Relaxed crystal structures

MgBe4Se5 (P21), relaxed in r2SCAN+rVV10:
{"group": "P2_1", "cell": {"a": 6.477, "b": 6.135, "c": 9.933, "beta": 109.14}, "sites": [["Mg", "2a", 0.7346, 0, 0.8], ["Be", "2a", 0.9255, 0.0045, 0.2098], ["Be", "2a", 0.1327, 0.0013, 0.5936], ["Be", "2a", 0.3369, 0.005, -0.002], ["Be", "2a", 0.5328, 0.0032, 0.3969], ["Se", "2a", 0.7422, 0.4152, 0.8038], ["Se", "2a", 0.8968, 0.3684, 0.2036], ["Se", "2a", 0.1376, 0.3717, 0.5957], ["Se", "2a", 0.3347, 0.3679, 0.9768], ["Se", "2a", 0.5575, 0.3667, 0.423]]}

MgBe4Se5 (Cmc21), relaxed in r2SCAN+rVV10:
{"group": "Cmc2_1", "cell": {"a": 18.903, "b": 6.463, "c": 6.1}, "sites": [["Mg", "4a", 0, 0.3261, 0], ["Be", "8b", 0.2052, 0.3335, 0.0058], ["Be", "8b", 0.3933, 0.3399, 0.0089], ["Se", "4a", 0, 0.2906, 0.4145], ["Se", "8b", 0.1997, 0.3387, 0.3777], ["Se", "8b", 0.3863, 0.3421, 0.3738]]}

MgBe4S5 (P21), relaxed in r2SCAN+rVV10:
{"group": "P2_1", "cell": {"a": 6.13, "b": 5.789, "c": 9.406, "beta": 109.15}, "sites": [["Mg", "2a", 0.7346, 0, 0.8001], ["Be", "2a", 0.9245, 0.0067, 0.2101], ["Be", "2a", 0.1329, 0.0029, 0.5931], ["Be", "2a", 0.3372, 0.0072, 0.9979], ["Be", "2a", 0.5326, 0.0054, 0.397], ["S", "2a", 0.7428, 0.4198, 0.8039], ["S", "2a", 0.8942, 0.3704, 0.2039], ["S", "2a", 0.138, 0.3738, 0.5956], ["S", "2a", 0.3351, 0.3696, 0.9753], ["S", "2a", 0.5591, 0.3683, 0.4246]]}
